Relaxed point defects in SiGe7O16 (Pmmm)

Each is one defect in a periodic cell, named by the atoms that it adds and removes. Nearby atoms may have rearranged, and its site needn't be the most stable one. Unless it was free, the lattice is the bulk crystal's, which may come from another functional.

One O vacancy (Ge28O63Si4, charge +2), loosely relaxed in r2SCAN:
95
Lattice="-6.193 -6.2041 5.6915 6.193 -6.2041 5.6915 -6.193 6.2041 5.6915" pbc="T T T"
O 0.045 -1.148 1.294
O -1.871 -0.001 2.825
Ge 3.085 -3.101 2.851
O -3.138 -4.365 4.287
O 3.081 -4.321 4.266
Ge -0.006 -3.096 4.278
O -3.083 -1.909 4.26
O 0.009 -1.174 4.325
Ge -3.063 -0.001 4.284
O -3.084 1.907 4.26
O -4.969 -3.097 5.689
Ge -3.097 -3.1 5.69
O -1.225 -3.116 5.689
O 1.205 -3.111 5.689
Ge 3.084 -3.108 5.689
Si -6.166 -0.001 5.69
O -4.308 -0.001 5.69
O -1.822 -0.001 5.69
Si 0.002 -0.001 5.689
O -4.969 3.095 5.689
Ge -3.097 3.098 5.689
O -0.025 -7.369 7.042
O -6.147 -5.059 6.985
O -0.024 -5.042 7.043
O -6.168 -1.175 7.032
O -6.167 1.173 7.031
Ge 3.05 -6.205 7.129
O -3.139 -4.365 7.092
O 3.08 -4.321 7.113
Ge -6.191 -3.085 7.09
Ge -0.006 -3.096 7.101
O -3.083 -1.909 7.119
O 0.008 -1.174 7.054
Ge -3.063 -0.001 7.095
O -3.084 1.907 7.119
Ge -6.191 3.082 7.09
Ge -2.918 -6.205 7.246
O -8.013 -0.001 8.441
O -1.205 -9.301 8.542
Ge -6.171 -6.205 8.525
O -4.274 -6.205 8.527
O -7.398 -3.098 8.528
O -5.003 -3.112 8.529
Ge -3.108 -3.105 8.543
O -1.205 -3.11 8.542
O 1.19 -3.093 8.542
Ge 3.085 -3.101 8.527
Ge -6.146 -0.001 8.515
O -4.297 -0.002 8.512
O -7.398 3.095 8.528
O -5.003 3.11 8.529
O -1.819 -6.205 8.629
Ge 0.048 -6.205 8.555
O 1.897 -6.206 8.559
O -1.871 -0.001 8.554
Ge -9.111 -0.001 9.823
Ge -3.143 -0.001 9.942
Ge 0.002 -9.288 9.98
O -3.104 -8.094 9.96
O 0.026 -7.379 10.039
Ge -3.102 -6.205 10.008
O -6.184 -5.032 10.016
O 0.026 -5.032 10.039
O -3.104 -4.316 9.96
Ge -6.199 -3.111 9.969
Ge 0.001 -3.123 9.98
O -3.111 -1.885 9.957
O -9.332 -1.841 9.978
O -6.218 -1.165 10.028
O -6.217 1.162 10.028
O 0.044 -1.148 10.084
O -1.222 -9.324 11.381
O -4.362 -6.205 11.381
O -1.841 -6.205 11.381
O -7.418 -3.091 11.381
O -4.988 -3.095 11.381
Ge -3.109 -3.098 11.381
O -1.221 -3.088 11.381
O -8.147 -0.001 11.38
Si -6.124 -0.001 11.381
O -4.362 -0.001 11.381
O -1.944 -0.001 11.381
Si -0.287 -0.001 11.38
O -6.184 -5.032 12.745
O -3.104 -8.094 12.801
Ge -3.102 -6.205 12.754
O -3.105 -4.316 12.802
Ge -6.199 -3.11 12.792
O -3.112 -1.886 12.805
O -9.332 -1.841 12.783
Ge -6.171 -6.205 14.236
O -4.275 -6.205 14.235
O -5.003 -3.112 14.233
Ge -3.108 -3.105 14.219
O -6.147 -5.059 15.776

One O vacancy (Ge28O63Si4), loosely relaxed in r2SCAN:
95
Lattice="-6.193 -6.2041 5.6915 6.193 -6.2041 5.6915 -6.193 6.2041 5.6915" pbc="T T T"
O 0.026 -1.154 1.297
O -1.191 -3.084 2.836
O 1.199 -3.082 2.831
O -1.878 0 2.823
O -3.092 -4.294 4.284
O 3.083 -4.315 4.264
Ge 0.008 -3.103 4.277
O -3.084 -1.879 4.263
O 0.004 -1.174 4.331
Ge -3.086 0 4.283
O -3.084 1.879 4.263
O -4.974 -3.074 5.69
Ge -3.083 -3.081 5.691
O -1.202 -3.099 5.691
O 1.222 -3.088 5.69
Ge 3.091 -3.097 5.69
O -4.349 0 5.691
O -1.835 0 5.69
O -4.974 3.073 5.69
Ge -3.083 3.08 5.69
Ge -3.123 -6.204 6.975
O -6.167 -5.051 6.989
O -6.212 -1.173 7.044
O -6.212 1.172 7.043
O 0.049 -7.391 7.062
Ge 3.034 -6.205 7.131
O 0.049 -5.018 7.062
O -3.094 -4.293 7.097
O 3.083 -4.315 7.117
Ge -6.189 -3.089 7.093
Ge 0.008 -3.103 7.104
O -3.084 -1.879 7.118
O 0.004 -1.174 7.05
Ge -3.086 0 7.098
O -3.084 1.879 7.117
Ge -6.189 3.088 7.092
Ge -6.173 -6.204 8.529
O -4.312 -6.204 8.506
O -1.907 -6.204 8.492
Ge -0.036 -6.205 8.531
Ge -9.286 -3.098 8.54
O -7.384 -3.121 8.528
O -4.993 -3.123 8.522
Ge -3.094 -3.107 8.532
O -1.191 -3.085 8.544
Ge -6.23 0 8.541
O -4.321 0 8.509
Ge -9.286 3.097 8.54
O 1.872 -6.205 8.564
O 1.2 -3.081 8.55
O -8.101 0 8.579
O -1.878 0 8.558
Ge -3.094 -6.204 9.944
Ge -3.159 0 9.941
Ge 0.004 -9.292 9.98
O -3.09 -8.096 9.954
O -0.018 -7.377 10.029
O -6.189 -5.031 10.022
O -0.018 -5.032 10.029
O -3.09 -4.313 9.954
Ge -6.185 -3.102 9.968
Ge 0.003 -3.117 9.979
O -9.285 -1.911 9.976
O -3.109 -1.89 9.955
O -6.144 -1.187 10.011
O -6.144 1.186 10.011
O 0.025 -1.154 10.083
Ge -9.316 -0.001 10.097
O -1.221 -9.324 11.382
Si -6.175 -6.205 11.382
O -4.343 -6.205 11.382
O -1.853 -6.204 11.381
Si -0.013 -6.205 11.382
O -7.395 -3.106 11.382
O -4.971 -3.117 11.382
Ge -3.102 -3.108 11.382
O -1.221 -3.086 11.382
O -7.885 0 11.382
Si -6.159 0 11.382
O -4.362 0 11.382
O -1.938 0 11.382
Si -0.257 -0.001 11.381
O -6.189 -5.031 12.742
O -3.09 -8.096 12.81
Ge -3.094 -6.205 12.82
O -3.09 -4.313 12.81
Ge -6.185 -3.102 12.795
O -9.288 -1.911 12.788
O -3.11 -1.889 12.808
Ge -6.173 -6.205 14.234
Ge -9.287 -3.098 14.223
O -7.384 -3.12 14.236
O -4.993 -3.123 14.242
O -4.312 -6.205 14.257
O -6.167 -5.052 15.775

One O vacancy (Ge28O63Si4, charge -2), loosely relaxed in r2SCAN:
95
Lattice="-6.193 -6.2041 5.6915 6.193 -6.2041 5.6915 -6.193 6.2041 5.6915" pbc="T T T"
O -0.003 -1.213 1.361
Ge -3.085 -3.102 2.887
O -1.199 -3.102 2.877
O 1.208 -3.103 2.865
O -1.887 -0.041 2.864
Ge 0.002 -0.015 2.853
O -3.204 -4.302 4.32
O 3.139 -4.324 4.264
Ge -0.003 -3.102 4.33
O -3.207 -1.902 4.32
O 0.024 -1.167 4.344
Ge -3.107 -0.029 4.287
O -3.08 1.885 4.263
O -1.851 -6.203 5.69
Si -0.007 -6.2 5.691
Ge -3.976 -3.104 5.692
O -1.168 -3.102 5.69
O 1.301 -3.103 5.691
O -4.362 0.044 5.692
O -1.852 -0.003 5.69
Si -0.006 -0.005 5.691
O -4.964 3.101 5.692
Ge -3.1 3.102 5.691
O -0.012 -7.37 7.034
O -6.204 -5.104 7.045
O 0.021 -5.037 7.038
O 0.022 -1.167 7.037
O -6.203 -1.101 7.045
Ge -3.106 -6.176 7.095
Ge 3.105 -6.215 7.105
O -3.2 -4.303 7.064
O 3.138 -4.324 7.119
Ge -6.067 -3.101 7.104
Ge -0.004 -3.102 7.052
O -3.201 -1.902 7.064
Ge -3.106 -0.029 7.096
O -6.198 1.212 7.052
O -3.079 1.885 7.119
Ge -6.19 3.102 7.116
Ge -3.066 -9.307 8.543
O -1.157 -9.306 8.546
O -4.307 -6.222 8.545
O -1.888 -6.166 8.519
Ge 0.002 -6.188 8.529
O 1.887 -6.186 8.528
Ge -9.26 -3.102 8.531
O -7.351 -3.102 8.526
Ge -3.083 -3.102 8.495
O -1.198 -3.102 8.505
O 1.209 -3.103 8.515
Ge -6.191 0.015 8.545
O -4.307 0.019 8.545
O -1.888 -0.04 8.519
Ge 0.002 -0.017 8.529
O -8.081 0.039 8.555
O -4.947 -3.103 8.678
Ge 0.13 -9.308 9.966
O -3.056 -8.085 9.956
O -0.011 -7.301 10.028
Ge -3.088 -6.195 9.969
O -6.205 -5.039 10.038
O -0.003 -4.989 10.021
O -3.053 -4.316 9.956
Ge -6.189 -3.103 9.985
Ge 0.005 -3.102 9.957
O -9.275 -1.886 9.955
O -3.055 -1.889 9.956
O -6.204 -1.166 10.038
O -0.002 -1.216 10.021
Ge -9.3 0.028 9.978
Ge -3.088 -0.01 9.969
O -6.171 1.167 10.036
Ge -3.017 -9.307 11.383
O -1.163 -9.306 11.385
O -4.336 -6.195 11.383
O -1.842 -6.185 11.382
Si -0.016 -6.164 11.382
O -7.413 -3.102 11.381
O -4.965 -3.103 11.381
Ge -3.086 -3.103 11.383
O -1.205 -3.102 11.382
O -10.555 -0.043 11.383
O -4.336 -0.008 11.383
O -1.842 -0.022 11.382
Si -0.017 -0.041 11.382
O -6.206 -5.04 12.725
O -3.056 -8.085 12.81
Ge -3.088 -6.194 12.796
O -3.051 -4.316 12.809
Ge -6.19 -3.103 12.777
O -9.274 -1.886 12.811
O -3.053 -1.889 12.809
O -4.945 -3.104 14.079
O -4.306 -6.221 14.22
O -6.206 -5.109 15.719

One O vacancy (Ge28O63Si4, charge -4), loosely relaxed in r2SCAN:
95
Lattice="-6.193 -6.2041 5.6915 6.193 -6.2041 5.6915 -6.193 6.2041 5.6915" pbc="T T T"
O 0.009 -1.23 1.356
O -1.889 0.009 2.844
Ge 0.002 -0.031 2.845
O -3.047 -4.33 4.239
O -3.047 -1.879 4.239
O 3.102 -4.32 4.266
Ge 0.023 -3.104 4.286
O 0.01 -1.231 4.332
Ge -3.092 0.003 4.279
O -3.153 1.873 4.286
O -4.916 -3.104 5.554
Si 0.005 -6.185 5.687
O 1.836 -6.175 5.708
O 4.361 -6.174 5.706
Ge -3.085 -3.104 5.685
O -1.2 -3.105 5.679
O 1.223 -3.104 5.712
Si -6.188 0.018 5.693
O -4.356 0.029 5.672
O -1.831 0.032 5.674
Si 0.005 -0.023 5.687
O -4.97 3.1 5.668
Si -6.188 6.181 5.693
O -0.006 -7.363 7.047
O -6.189 -5.146 7.03
O -0.009 -5.031 7.04
O -3.039 -4.376 7
O -3.038 -1.832 6.999
O -0.009 -1.177 7.04
O -6.189 -1.062 7.03
O -6.183 1.226 7.047
Ge -3.089 -6.185 7.084
Ge 3.101 -6.201 7.1
O 3.04 -4.332 7.093
Ge -0.045 -3.104 7.129
Ge -3.089 -0.023 7.084
O -3.091 1.883 7.114
Ge -6.17 3.1 7.095
Ge -6.066 -3.105 7.223
O -4.294 -6.208 8.535
O -1.885 -6.226 8.536
Ge -0.012 -6.203 8.536
O 1.878 -6.207 8.536
O -7.569 -3.105 8.533
Ge -3.657 -3.103 8.534
O -1.19 -3.104 8.536
O 1.213 -3.104 8.535
Ge 3.06 -3.105 8.535
O -8.082 -0.013 8.536
Ge -6.191 0.026 8.536
O -4.294 -0.001 8.535
O -1.885 0.018 8.535
Ge -0.012 -0.005 8.536
Ge -9.283 3.1 8.535
O -7.371 3.1 8.536
O -4.962 3.1 8.536
Ge -6.065 -3.104 9.85
Ge -0.043 -3.104 9.942
Ge 0.006 -9.308 9.989
O -3.091 -8.092 9.958
O -0.005 -7.363 10.025
Ge -3.09 -6.185 9.987
O -6.188 -5.149 10.043
O -0.007 -5.032 10.031
O -9.346 -1.877 9.978
O -0.008 -1.177 10.031
O -6.189 -1.059 10.043
Ge -9.285 -0.008 9.971
Ge -3.09 -0.023 9.986
O -6.183 1.227 10.024
O -3.044 -4.376 10.069
O -3.042 -1.832 10.07
Ge -3.059 -9.308 11.391
O -1.19 -9.308 11.4
O -4.357 -6.238 11.4
O -1.831 -6.239 11.397
Ge -9.251 -3.104 11.372
O -7.383 -3.104 11.364
Ge -3.086 -3.104 11.386
O -1.199 -3.105 11.392
O -10.549 -0.033 11.363
O -8.025 -0.036 11.365
O -4.915 -3.104 11.522
O -6.198 -5.05 12.738
O -3.153 -8.081 12.785
Ge -3.092 -6.212 12.792
O -3.046 -4.33 12.832
Ge -6.187 -3.104 12.775
O -9.284 -1.888 12.805
O -3.046 -1.878 12.832
O -4.315 -6.206 14.227
Ge -9.275 -3.104 14.227
O -7.387 -3.104 14.228
O -4.992 -3.104 14.228
O -6.198 -5.049 15.717

One O vacancy (Ge28O63Si4, charge -3, atomic moments summing to 0.9 μB), loosely relaxed in r2SCAN:
95
Lattice="-6.193 -6.2041 5.6915 6.193 -6.2041 5.6915 -6.193 6.2041 5.6915" pbc="T T T"
O 0.004 -1.22 1.347
O -1.885 -0.006 2.843
Ge -0.01 -0.029 2.843
O -3.044 -4.323 4.258
O 3.109 -4.322 4.267
Ge 0.012 -3.105 4.296
O -3.045 -1.886 4.258
O 0.004 -1.221 4.339
Ge -3.09 -0.006 4.28
O -3.086 1.873 4.279
O -4.92 -3.105 5.537
O -1.841 -6.19 5.696
Si 0.005 -6.185 5.695
O 1.842 -6.183 5.701
Ge -3.078 -3.105 5.719
O -1.207 -3.104 5.707
O 1.233 -3.105 5.71
O -4.351 0.022 5.676
O -1.84 -0.02 5.696
Si 0.005 -0.024 5.695
O -4.96 3.099 5.667
O -0.009 -7.367 7.05
O -6.205 -5.123 7.023
O 0.015 -5.034 7.043
O 0.015 -1.175 7.043
O -6.204 -1.086 7.023
O -6.189 1.215 7.039
Ge -3.098 -6.177 7.097
Ge 3.102 -6.21 7.097
O -3.135 -4.334 7.101
O 3.106 -4.331 7.098
Ge -6.064 -3.105 7.12
Ge -0.006 -3.105 7.137
O -3.136 -1.874 7.101
Ge -3.098 -0.032 7.098
O -3.085 1.883 7.111
Ge -6.181 3.1 7.082
O -4.314 -6.229 8.533
O -1.888 -6.219 8.533
Ge -0.008 -6.2 8.535
O 1.886 -6.213 8.535
Ge -9.24 -3.105 8.535
O -7.42 -3.104 8.534
Ge -3.901 -3.105 8.535
O -1.135 -3.104 8.534
O 1.269 -3.105 8.534
O -8.078 0.001 8.534
Ge -6.203 0.024 8.535
O -4.314 0.021 8.533
O -1.888 0.009 8.533
Ge -0.008 -0.01 8.534
Ge -9.277 3.099 8.535
O -7.371 3.1 8.535
O -4.975 3.099 8.535
Ge -3.095 3.099 8.535
Ge -0.007 -3.105 9.932
Ge 0.004 -9.309 9.966
O -3.085 -8.091 9.958
O -0.01 -7.367 10.019
Ge -3.098 -6.177 9.97
O -6.205 -5.124 10.046
O 0.014 -5.034 10.026
O -3.139 -4.333 9.966
Ge -6.067 -3.104 9.951
O -9.28 -1.878 9.971
O -3.139 -1.876 9.965
O 0.014 -1.175 10.026
O -6.205 -1.085 10.047
Ge -9.283 0.001 9.972
Ge -3.099 -0.032 9.97
O -6.189 1.216 10.031
Ge -3.062 -9.309 11.386
O -1.182 -9.309 11.385
O -4.351 -6.23 11.393
O -1.841 -6.189 11.373
Si 0.004 -6.185 11.374
Ge -9.255 -3.105 11.374
O -7.376 -3.104 11.376
Ge -3.079 -3.105 11.351
O -1.207 -3.104 11.361
O -10.544 -0.026 11.368
O -1.841 -0.02 11.373
Si 0.004 -0.025 11.374
O -4.92 -3.105 11.534
O -6.203 -5.047 12.741
O -3.087 -8.082 12.789
Ge -3.091 -6.203 12.789
O -3.044 -4.323 12.812
Ge -6.189 -3.105 12.794
O -9.279 -1.888 12.803
O -3.045 -1.886 12.812
O -4.307 -6.2 14.227
O -7.391 -3.104 14.226
O -4.987 -3.105 14.226
O -6.203 -5.046 15.71

One O vacancy (Ge28O63Si4, charge -1, atomic moments summing to 0.8 μB), loosely relaxed in r2SCAN:
95
Lattice="-6.193 -6.2041 5.6915 6.193 -6.2041 5.6915 -6.193 6.2041 5.6915" pbc="T T T"
O -0.001 -1.193 1.359
Ge -3.084 -3.102 2.872
O -1.203 -3.102 2.866
O 1.197 -3.103 2.864
O -1.882 -0.031 2.857
Ge 0.008 -0.009 2.854
O -3.191 -4.303 4.306
O 3.133 -4.319 4.268
Ge -0.021 -3.102 4.326
O -3.192 -1.902 4.306
O 0.017 -1.166 4.342
Ge -3.101 -0.016 4.284
O -3.085 1.888 4.263
O -1.85 -6.204 5.69
Si -0.003 -6.2 5.691
Ge -3.787 -3.103 5.694
O -1.197 -3.102 5.691
O 1.272 -3.103 5.691
O -4.355 0.032 5.691
O -1.85 -0.002 5.69
Si -0.002 -0.005 5.691
O -4.969 3.101 5.691
Ge -3.097 3.102 5.691
O -0.005 -7.376 7.037
O -6.182 -5.065 7.04
O 0.016 -5.039 7.04
O 0.016 -1.166 7.039
O -6.181 -1.139 7.04
Ge -3.1 -6.189 7.098
Ge 3.105 -6.211 7.103
O -3.186 -4.304 7.078
O 3.134 -4.319 7.115
Ge -6.119 -3.102 7.106
Ge -0.021 -3.102 7.055
O -3.186 -1.901 7.078
Ge -3.1 -0.016 7.098
O -6.195 1.193 7.05
O -3.085 1.888 7.118
Ge -6.19 3.102 7.113
Ge -3.085 -9.307 8.542
O -1.173 -9.306 8.545
O -4.303 -6.219 8.543
O -1.882 -6.177 8.525
Ge 0.008 -6.195 8.528
O 1.89 -6.189 8.53
Ge -9.278 -3.102 8.532
O -7.366 -3.102 8.527
Ge -3.082 -3.102 8.511
O -1.201 -3.102 8.516
O 1.198 -3.103 8.517
O -8.075 0.029 8.549
Ge -6.185 0.009 8.545
O -4.303 0.015 8.543
O -1.882 -0.028 8.525
Ge 0.008 -0.01 8.528
O -4.966 -3.103 8.617
Ge 0.072 -9.307 9.964
O -3.06 -8.09 9.959
O 0.012 -7.341 10.033
Ge -3.088 -6.198 9.97
O -6.198 -5.033 10.035
O -0.001 -5.01 10.023
O -3.071 -4.315 9.957
Ge -6.191 -3.102 9.979
Ge 0.005 -3.102 9.96
O -9.279 -1.889 9.955
O -3.072 -1.89 9.957
O -6.197 -1.172 10.035
O -0.001 -1.195 10.023
Ge -9.294 0.016 9.976
Ge -3.088 -0.007 9.97
O -6.177 1.165 10.034
Ge -3.056 -9.307 11.383
O -1.164 -9.306 11.383
O -4.335 -6.199 11.383
O -1.836 -6.195 11.382
Si -0.005 -6.178 11.382
O -7.411 -3.102 11.381
O -4.969 -3.103 11.381
Ge -3.089 -3.102 11.383
O -1.207 -3.102 11.382
O -10.548 -0.032 11.383
O -4.335 -0.005 11.383
O -1.836 -0.011 11.382
Si -0.005 -0.027 11.382
O -6.198 -5.033 12.729
O -3.06 -8.09 12.806
Ge -3.087 -6.198 12.795
O -3.07 -4.315 12.809
Ge -6.192 -3.103 12.783
O -9.279 -1.889 12.81
O -3.072 -1.89 12.808
O -4.966 -3.103 14.143
O -4.302 -6.219 14.222
O -6.182 -5.068 15.724

One O vacancy (Ge28O63Si4, charge +1, atomic moments summing to 0.7 μB), loosely relaxed in r2SCAN:
95
Lattice="-6.193 -6.2041 5.6915 6.193 -6.2041 5.6915 -6.193 6.2041 5.6915" pbc="T T T"
O 0.041 -1.153 1.296
O 1.201 -3.089 2.833
O -1.871 -0.003 2.822
O -3.105 -4.326 4.285
O 3.085 -4.32 4.265
Ge 0.006 -3.101 4.277
O -3.08 -1.895 4.261
O 0.01 -1.176 4.328
Ge -3.071 -0.003 4.282
O -3.081 1.889 4.261
O -4.967 -3.086 5.689
Ge -3.085 -3.089 5.689
O -1.209 -3.109 5.689
O 1.219 -3.099 5.689
Ge 3.093 -3.104 5.69
Si -6.182 -0.003 5.689
O -4.327 -0.004 5.69
O -1.826 -0.003 5.689
O -4.967 3.08 5.689
Ge -3.086 3.083 5.689
O -6.152 -5.057 6.988
O -6.189 -1.176 7.038
O -6.188 1.169 7.038
O 0.018 -7.384 7.052
Ge -3.01 -6.207 7.117
Ge 3.044 -6.207 7.128
O 0.02 -5.031 7.052
O -3.108 -4.326 7.093
O 3.085 -4.32 7.114
Ge -6.186 -3.091 7.091
Ge 0.007 -3.102 7.102
O -3.079 -1.895 7.118
O 0.009 -1.177 7.051
Ge -3.071 -0.003 7.097
O -3.08 1.889 7.117
Ge -6.186 3.084 7.091
Ge -6.168 -6.208 8.527
O -4.29 -6.208 8.52
O -1.864 -6.206 8.55
Ge 0.011 -6.207 8.542
O -7.386 -3.115 8.528
O -4.993 -3.12 8.525
Ge -3.095 -3.108 8.537
O -1.193 -3.099 8.542
O 1.201 -3.088 8.545
Ge 3.098 -3.102 8.533
O -8.058 -0.003 8.519
Ge -6.183 -0.004 8.528
O -4.307 -0.004 8.509
O -7.386 3.108 8.527
Ge -3.095 3.101 8.537
O 1.887 -6.208 8.561
O -1.871 -0.002 8.557
Ge -3.15 -0.003 9.942
Ge 0.008 -9.294 9.979
O -3.089 -8.098 9.956
O 0.005 -7.381 10.032
Ge -3.092 -6.207 9.976
O -6.182 -5.035 10.019
O 0.006 -5.034 10.032
O -3.09 -4.317 9.956
Ge -6.187 -3.109 9.969
Ge 0.007 -3.121 9.979
O -9.298 -1.884 9.977
O -3.106 -1.89 9.956
O -6.174 -1.18 10.018
Ge -9.205 -0.003 9.952
O -6.173 1.173 10.018
O 0.039 -1.153 10.082
O -1.216 -9.328 11.381
Si -6.178 -6.207 11.381
O -4.346 -6.208 11.381
O -1.842 -6.207 11.381
O -7.402 -3.102 11.381
O -4.974 -3.11 11.381
Ge -3.1 -3.106 11.381
O -1.216 -3.088 11.381
O -7.979 -0.002 11.381
Si -6.151 -0.003 11.38
O -4.362 -0.004 11.381
O -1.937 -0.003 11.381
Si -0.266 -0.004 11.381
O -6.183 -5.034 12.742
O -3.089 -8.097 12.806
Ge -3.093 -6.207 12.786
O -3.089 -4.318 12.805
Ge -6.187 -3.109 12.792
O -9.299 -1.883 12.784
O -3.107 -1.89 12.805
Ge -6.169 -6.207 14.234
O -4.291 -6.207 14.242
O -7.385 -3.114 14.234
O -4.993 -3.122 14.236
Ge -3.095 -3.108 14.224
O -6.151 -5.058 15.775

One O vacancy (Ge28O63Si4, charge +2), loosely relaxed in HSE06:
95
Lattice="-6.193 -6.2041 5.6915 6.193 -6.2041 5.6915 -6.193 6.2041 5.6915" pbc="T T T"
O 0.039 -1.146 1.294
O -1.876 -0.001 2.827
Ge 3.085 -3.101 2.85
O -3.137 -4.365 4.282
O 3.081 -4.319 4.266
Ge -0.007 -3.095 4.277
O -3.085 -1.913 4.262
O 0.009 -1.17 4.323
Ge -3.062 -0.001 4.287
O -3.086 1.91 4.261
O -4.972 -3.103 5.689
Ge -3.096 -3.105 5.689
O -1.222 -3.115 5.69
O 1.202 -3.109 5.689
Ge 3.084 -3.107 5.689
Si -6.165 -0.001 5.689
O -4.306 -0.001 5.689
O -1.823 -0.001 5.689
Si 0.002 -0.001 5.689
O -4.972 3.101 5.689
Ge -3.096 3.102 5.689
O -0.024 -7.366 7.04
O -6.153 -5.061 6.985
O -0.023 -5.045 7.04
O -6.166 -1.171 7.032
O -6.166 1.169 7.032
Ge 3.05 -6.205 7.131
O -3.138 -4.365 7.096
O 3.081 -4.319 7.113
Ge -6.192 -3.084 7.092
Ge -0.007 -3.095 7.102
O -3.085 -1.913 7.117
O 0.009 -1.17 7.055
Ge -3.062 -0.001 7.092
O -3.085 1.91 7.117
Ge -6.192 3.082 7.092
Ge -2.915 -6.205 7.246
O -8.013 -0.001 8.442
O -1.203 -9.3 8.542
Ge -6.172 -6.205 8.523
O -4.268 -6.205 8.521
O -7.396 -3.097 8.528
O -5.005 -3.112 8.529
Ge -3.107 -3.106 8.542
O -1.203 -3.111 8.542
O 1.188 -3.094 8.541
Ge 3.085 -3.101 8.528
Ge -6.143 -0.001 8.516
O -4.293 -0.001 8.51
O -7.396 3.094 8.528
O -5.005 3.11 8.529
O -1.82 -6.205 8.629
Ge 0.05 -6.205 8.554
O 1.9 -6.205 8.56
O -1.876 -0.001 8.552
Ge -9.108 -0.001 9.825
Ge -3.143 -0.001 9.939
Ge 0.001 -9.288 9.978
O -3.104 -8.096 9.96
O 0.027 -7.376 10.039
Ge -3.105 -6.205 10.009
O -6.183 -5.036 10.015
O 0.028 -5.035 10.039
O -3.105 -4.314 9.96
Ge -6.2 -3.112 9.968
Ge 0.001 -3.123 9.979
O -3.111 -1.887 9.957
O -9.33 -1.842 9.974
O -6.217 -1.162 10.03
O -6.216 1.159 10.03
O 0.039 -1.145 10.085
O -1.218 -9.32 11.381
O -4.359 -6.205 11.381
O -1.845 -6.205 11.381
O -7.415 -3.092 11.381
O -4.991 -3.096 11.381
Ge -3.109 -3.1 11.381
O -1.218 -3.091 11.381
O -8.168 -0.001 11.381
Si -6.111 -0.001 11.381
O -4.356 -0.001 11.381
O -1.948 -0.001 11.381
Si -0.293 -0.001 11.381
O -6.184 -5.036 12.747
O -3.104 -8.096 12.802
Ge -3.105 -6.205 12.753
O -3.104 -4.314 12.802
Ge -6.2 -3.112 12.793
O -3.111 -1.887 12.804
O -9.33 -1.842 12.788
Ge -6.172 -6.205 14.239
O -4.269 -6.205 14.241
O -5.005 -3.112 14.233
Ge -3.107 -3.105 14.22
O -6.154 -5.061 15.776

One O vacancy (Ge28O63Si4, charge +1, atomic moments summing to 0.7 μB), relaxed in HSE06:
95
Lattice="-6.193 -6.2041 5.6915 6.193 -6.2041 5.6915 -6.193 6.2041 5.6915" pbc="T T T"
O 0.035 -1.151 1.295
O -1.875 -0.003 2.824
O -3.105 -4.326 4.285
O 3.086 -4.319 4.265
Ge 0.006 -3.101 4.276
O -3.081 -1.898 4.261
O 0.011 -1.173 4.326
Ge -3.07 -0.003 4.284
O -3.081 1.892 4.261
O -4.97 -3.09 5.689
Ge -3.085 -3.09 5.689
O -1.205 -3.108 5.689
O 1.216 -3.1 5.689
Ge 3.092 -3.104 5.689
Si -6.182 -0.003 5.689
O -4.324 -0.004 5.689
O -1.827 -0.003 5.689
O -4.97 3.085 5.689
Ge -3.085 3.084 5.689
O -6.158 -5.059 6.987
O -6.188 -1.173 7.038
O -6.187 1.167 7.038
O 0.019 -7.381 7.053
Ge -3.006 -6.207 7.116
Ge 3.043 -6.207 7.13
O 0.02 -5.033 7.053
O -3.106 -4.325 7.093
O 3.086 -4.319 7.114
Ge -6.186 -3.09 7.092
Ge 0.007 -3.101 7.103
O -3.08 -1.898 7.117
O 0.01 -1.173 7.052
Ge -3.07 -0.003 7.094
O -3.081 1.891 7.117
Ge -6.186 3.083 7.092
Ge -6.168 -6.207 8.524
O -4.286 -6.208 8.516
O -1.867 -6.207 8.549
Ge 0.013 -6.207 8.542
O -7.384 -3.113 8.528
O -4.994 -3.121 8.524
Ge -3.095 -3.107 8.537
O -1.191 -3.1 8.542
O 1.199 -3.089 8.546
Ge 3.098 -3.103 8.534
O -8.06 -0.003 8.52
Ge -6.181 -0.004 8.528
O -4.304 -0.004 8.508
O -7.384 3.106 8.527
O -4.994 3.115 8.524
Ge -3.095 3.101 8.537
O 1.89 -6.208 8.562
O -1.876 -0.002 8.555
Ge -3.15 -0.003 9.941
Ge 0.007 -9.294 9.978
O -3.091 -8.099 9.955
O 0.005 -7.377 10.032
Ge -3.095 -6.207 9.977
O -6.181 -5.038 10.018
O 0.006 -5.037 10.032
O -3.091 -4.315 9.955
Ge -6.187 -3.11 9.967
Ge 0.006 -3.121 9.978
O -9.297 -1.885 9.977
O -3.106 -1.892 9.956
O -6.174 -1.177 10.017
Ge -9.199 -0.003 9.954
O -6.173 1.171 10.017
O 0.034 -1.152 10.082
O -1.214 -9.324 11.381
Si -6.179 -6.207 11.381
O -4.344 -6.208 11.381
O -1.847 -6.207 11.381
O -7.398 -3.103 11.381
O -4.977 -3.11 11.381
Ge -3.101 -3.107 11.381
O -1.214 -3.092 11.381
O -7.975 -0.003 11.381
Si -6.147 -0.003 11.381
O -4.358 -0.004 11.381
O -1.939 -0.003 11.381
Si -0.27 -0.003 11.38
O -6.182 -5.038 12.744
O -3.09 -8.099 12.806
Ge -3.096 -6.207 12.785
O -3.091 -4.315 12.806
Ge -6.186 -3.11 12.794
O -9.298 -1.885 12.785
O -3.106 -1.892 12.805
Ge -6.169 -6.207 14.237
O -4.286 -6.208 14.246
O -7.384 -3.113 14.234
O -4.994 -3.121 14.237
Ge -3.095 -3.107 14.225
O -6.158 -5.059 15.774
